Relaxed structures: P6422 TaSi2(10-10) on F-43m ZnS(110)

2 cells of TaSi2(10-10) on 3 of ZnS(110), with [0001] along [1-1-2]; the film is strained by +0.4% and −2.4% in the plane and +0.5% along its normal. The learned potential PET-MAD placed the film on the substrate, for up to three pairs of terminations. DFT then relaxed up to 6 Å on each side of the interface, with the rest of the substrate held and the rest of the film rigid, and the same atoms of each slab alone.

The interface (30 S, 36 Si, 18 Ta and 30 Zn atoms), relaxed in r2SCAN+rVV10:
114
Lattice="3.7975 5.3705 0 -7.595 5.3705 0 0 0 44.8" pbc="T T F"
S -3.799 4.121 7.172
S -0.002 4.121 7.172
S -3.799 9.491 7.172
Zn -1.902 3.067 7.737
Zn 1.896 3.067 7.737
Zn -1.902 8.438 7.737
Zn -3.796 5.366 9.112
Zn 0.002 5.366 9.112
Zn -3.796 10.737 9.112
S -1.898 1.343 9.213
S -5.695 6.714 9.213
S -1.898 6.714 9.213
Zn -1.898 2.696 11.12
Zn 1.9 2.696 11.12
S -3.796 4.047 11.07
S 0.001 4.047 11.07
Zn -1.898 8.066 11.12
S -3.796 9.418 11.07
Zn 0 0 12.99
S -1.899 1.343 12.99
Zn -3.798 5.37 12.99
Zn 0 5.37 12.99
S -5.696 6.713 12.99
S -1.899 6.713 12.99
Zn -1.899 2.685 14.889
Zn 1.899 2.685 14.889
S -3.797 4.028 14.889
S 0 4.028 14.889
Zn -1.899 8.056 14.889
S -3.798 9.398 14.889
Zn 0 0 16.788
S -1.899 1.343 16.788
Zn -3.798 5.37 16.788
Zn 0 5.37 16.788
S -5.696 6.713 16.788
S -1.899 6.713 16.788
Zn -1.899 2.685 18.686
Zn 1.899 2.685 18.686
S -3.797 4.028 18.686
S 0 4.028 18.686
Zn -1.899 8.056 18.686
S -3.798 9.398 18.686
S 1.896 6.659 20.516
Zn 0.005 5.32 20.616
Zn -7.566 5.37 20.603
Zn -3.82 5.385 20.574
S -1.89 6.671 20.55
S -5.689 6.751 20.638
Zn -1.907 2.685 22.334
S -3.804 3.978 22.425
Zn -1.924 8.036 22.398
S -0.005 3.946 22.507
S -3.754 9.441 22.53
Zn -5.611 8.04 22.612
S 1.823 6.503 24.062
S -2.056 6.735 24.308
Zn -0.219 5.27 24.388
Zn -3.864 5.027 24.478
S -5.545 6.716 24.552
Zn -3.639 10.557 24.628
Ta -2.161 8.304 26.229
Ta 1.713 5.946 26.35
Si -4.498 7.339 26.72
Si -3.858 4.206 26.798
Si -0.428 4.661 26.763
Si 0.066 1.681 26.998
Si -3.973 9.843 27.083
Si -0.225 7.162 27.528
Ta -2.517 6.055 28.216
Ta -1.837 2.998 28.282
Ta 1.394 3.446 28.262
Ta -5.636 5.594 28.311
Si -2.201 8.522 29.014
Si 1.704 5.87 29.086
Si 0.06 1.623 29.645
Si -0.499 4.724 29.65
Si -4.328 7.414 29.632
Si -3.801 4.297 29.665
Ta -0.246 7.194 30.325
Ta -4.04 9.881 30.403
Si -2.509 6.092 30.942
Si -1.782 2.935 30.96
Si 1.289 3.419 30.973
Si -5.572 5.61 30.968
Si 1.651 5.866 31.663
Si -2.136 8.528 31.653
Ta 0.082 1.615 32.405
Ta -3.716 4.301 32.405
Ta -0.567 4.724 32.407
Ta -4.364 7.41 32.407
Si -0.241 7.199 33.168
Si -4.039 9.885 33.168
Si -1.866 2.954 33.797
Si 1.379 3.385 33.796
Si -5.664 5.64 33.797
Si -2.418 6.07 33.796
Ta 1.655 5.854 34.442
Ta -2.143 8.54 34.442
Si 0.144 1.564 35.077
Si -3.654 4.25 35.077
Si -0.63 4.771 35.075
Si -4.428 7.457 35.075
Si -0.242 7.196 35.872
Si -4.04 9.881 35.872
Ta -1.767 2.921 36.501
Ta 1.279 3.416 36.5
Ta -5.565 5.607 36.501
Ta -2.519 6.101 36.5
Si 1.658 5.851 37.216
Si -2.139 8.537 37.216
Si 0.086 1.333 37.695
Si -3.711 4.018 37.695
Si -0.574 5.01 37.691
Si -4.371 7.695 37.691

The strained slab of P6422 TaSi2(10-10) alone (36 Si and 18 Ta atoms), relaxed in r2SCAN+rVV10:
54
Lattice="3.7975 5.3705 0 -7.595 5.3705 0 0 0 25.6" pbc="T T F"
Ta 1.66 5.812 7.137
Ta -2.137 8.498 7.137
Si -0.004 1.635 7.485
Si -3.801 4.32 7.485
Si -0.473 4.622 7.482
Si -4.271 7.308 7.482
Si -0.236 7.159 8.192
Si -4.034 9.844 8.192
Ta -1.833 2.922 8.952
Ta 1.359 3.341 8.951
Ta -5.631 5.607 8.952
Ta -2.439 6.027 8.951
Si 1.661 5.816 9.756
Si -2.136 8.502 9.756
Si 0.021 1.591 10.335
Si -3.776 4.276 10.335
Si -0.496 4.672 10.335
Si -4.293 7.357 10.335
Ta -0.238 7.159 11.041
Ta -4.035 9.844 11.042
Si -1.774 2.894 11.659
Si 1.299 3.369 11.66
Si -5.571 5.579 11.659
Si -2.498 6.054 11.66
Si 1.661 5.816 12.362
Si -2.136 8.501 12.362
Ta 0.087 1.576 13.101
Ta -3.711 4.261 13.101
Ta -0.562 4.685 13.104
Ta -4.359 7.371 13.104
Si -0.236 7.16 13.864
Si -4.034 9.846 13.864
Si -1.861 2.915 14.493
Si 1.385 3.346 14.493
Si -5.659 5.601 14.493
Si -2.413 6.031 14.493
Ta 1.66 5.815 15.138
Ta -2.138 8.501 15.138
Si 0.149 1.525 15.774
Si -3.649 4.211 15.774
Si -0.625 4.732 15.772
Si -4.422 7.418 15.772
Si -0.237 7.157 16.569
Si -4.035 9.842 16.569
Ta -1.762 2.882 17.197
Ta 1.284 3.377 17.197
Ta -5.559 5.567 17.197
Ta -2.513 6.062 17.197
Si 1.664 5.812 17.913
Si -2.134 8.498 17.913
Si 0.091 1.294 18.391
Si -3.706 3.979 18.391
Si -0.568 4.971 18.387
Si -4.366 7.656 18.387

The interface (30 S, 36 Si, 18 Ta and 30 Zn atoms), relaxed in r2SCAN+rVV10:
114
Lattice="3.7975 5.3705 0 -7.595 5.3705 0 0 0 44.8" pbc="T T F"
S -3.799 4.121 7.209
S -0.002 4.121 7.209
S -3.799 9.491 7.209
Zn -1.902 3.067 7.774
Zn 1.896 3.067 7.774
Zn -1.902 8.438 7.774
Zn -3.796 5.366 9.149
Zn 0.002 5.366 9.149
Zn -3.796 10.737 9.149
S -1.898 1.343 9.25
S -5.695 6.714 9.25
S -1.898 6.714 9.25
S -3.796 4.047 11.107
S 0.001 4.047 11.107
S -3.796 9.418 11.107
Zn -1.898 2.696 11.157
Zn 1.9 2.696 11.157
Zn -1.898 8.066 11.157
Zn 0 0 13.027
S -1.899 1.343 13.027
Zn -3.798 5.37 13.027
Zn 0 5.37 13.027
S -5.696 6.713 13.027
S -1.899 6.713 13.027
Zn -1.899 2.685 14.926
Zn 1.899 2.685 14.926
S -3.797 4.028 14.926
S 0 4.028 14.926
Zn -1.899 8.056 14.926
S -3.798 9.398 14.926
Zn 0 0 16.825
S -1.899 1.343 16.825
Zn -3.798 5.37 16.825
Zn 0 5.37 16.825
S -5.696 6.713 16.825
S -1.899 6.713 16.825
Zn -1.899 2.685 18.724
Zn 1.899 2.685 18.724
S -3.797 4.028 18.724
S 0 4.028 18.724
Zn -1.899 8.056 18.724
S -3.798 9.398 18.724
Zn 0.009 0.016 20.625
Zn -3.796 5.335 20.634
Zn -0.024 5.369 20.64
S -5.67 6.7 20.593
S -1.92 6.695 20.605
S 1.881 6.696 20.603
Zn 1.945 2.792 22.361
Zn -1.94 2.684 22.491
S -3.858 3.991 22.543
S -0.022 3.957 22.487
Zn -1.928 8.039 22.5
S -3.738 9.45 22.547
S -1.861 6.346 24.111
S 1.92 6.456 24.179
Zn -4.014 5.421 24.37
S -5.731 7.025 24.353
Zn 0.115 4.851 24.644
Zn -7.405 5.272 24.62
Si -1.655 5.966 26.291
Si 1.478 6.809 26.315
Si -5.506 8.261 26.305
Si -2.287 9.392 26.382
Si -3.849 4.915 26.807
Si -0.147 2.219 27.053
Ta 0.303 4.69 27.506
Ta 3.295 5.108 27.587
Ta -3.497 7.379 27.712
Ta -0.456 7.863 27.673
Si -5.797 6.239 28.225
Si -1.962 3.58 28.312
Si 2.175 3.283 29.034
Si -1.592 5.999 29.048
Si 1.438 6.521 29.043
Si -2.359 9.241 29.052
Ta -0.088 2.23 29.729
Ta -3.878 4.938 29.657
Si 0.195 4.718 30.332
Si 3.435 5.116 30.322
Si -3.601 7.416 30.341
Si -0.37 7.819 30.342
Si -1.988 3.584 30.982
Si -5.778 6.261 30.998
Ta 2.138 3.368 31.76
Ta -1.66 6.054 31.76
Ta 1.488 6.479 31.763
Ta -2.31 9.164 31.763
Si -0.084 2.24 32.52
Si -3.882 4.925 32.52
Si 0.274 4.67 33.171
Si 3.353 5.175 33.169
Si -3.523 7.356 33.171
Si -0.444 7.86 33.169
Ta -1.984 3.58 33.79
Ta -5.782 6.265 33.79
Si 2.094 3.375 34.492
Si -1.704 6.06 34.492
Si 1.528 6.472 34.489
Si -2.269 9.157 34.489
Si -0.087 2.241 35.064
Si -3.885 4.926 35.064
Ta 0.238 4.7 35.874
Ta 3.389 5.149 35.87
Ta -3.56 7.385 35.874
Ta -0.409 7.834 35.87
Si -1.986 3.581 36.641
Si -5.784 6.266 36.641
Si 1.536 6.412 37.341
Si -2.262 9.097 37.341
Si 2.094 3.449 37.351
Si -1.703 6.134 37.351
Ta -0.082 2.242 37.666
Ta -3.879 4.927 37.666

The strained slab of P6422 TaSi2(10-10) alone (36 Si and 18 Ta atoms), relaxed in r2SCAN+rVV10:
54
Lattice="3.7975 5.3705 0 -7.595 5.3705 0 0 0 25.6" pbc="T T F"
Si 2.084 3.065 7.129
Si -1.712 5.751 7.127
Si 1.517 6.75 7.129
Si -2.28 9.436 7.13
Si -0.098 2.222 7.674
Si -3.894 4.907 7.674
Ta 0.275 4.674 8.349
Ta 3.326 5.14 8.348
Ta -3.522 7.36 8.349
Ta -0.471 7.825 8.348
Si -1.997 3.564 9.034
Si -5.794 6.249 9.034
Si 2.159 3.289 9.741
Si -1.639 5.974 9.741
Si 1.443 6.526 9.742
Si -2.355 9.211 9.742
Ta -0.098 2.221 10.455
Ta -3.895 4.907 10.455
Si 0.18 4.71 11.053
Si 3.422 5.104 11.053
Si -3.617 7.395 11.053
Si -0.375 7.789 11.053
Si -1.996 3.564 11.729
Si -5.794 6.249 11.729
Ta 2.126 3.351 12.492
Ta -1.672 6.037 12.492
Ta 1.476 6.462 12.495
Ta -2.321 9.147 12.495
Si -0.096 2.223 13.251
Si -3.894 4.908 13.251
Si 0.262 4.653 13.903
Si 3.341 5.158 13.901
Si -3.535 7.338 13.903
Si -0.456 7.843 13.901
Ta -1.996 3.563 14.522
Ta -5.793 6.248 14.522
Si 2.082 3.358 15.224
Si -1.715 6.043 15.224
Si 1.516 6.454 15.22
Si -2.281 9.14 15.22
Si -0.099 2.224 15.796
Si -3.896 4.909 15.796
Ta 0.226 4.682 16.606
Ta 3.377 5.132 16.602
Ta -3.571 7.368 16.606
Ta -0.421 7.817 16.602
Si -1.998 3.564 17.372
Si -5.795 6.249 17.372
Si 2.083 3.432 18.082
Si -1.715 6.117 18.082
Si 1.524 6.395 18.073
Si -2.274 9.08 18.073
Ta -0.094 2.225 18.398
Ta -3.891 4.91 18.398
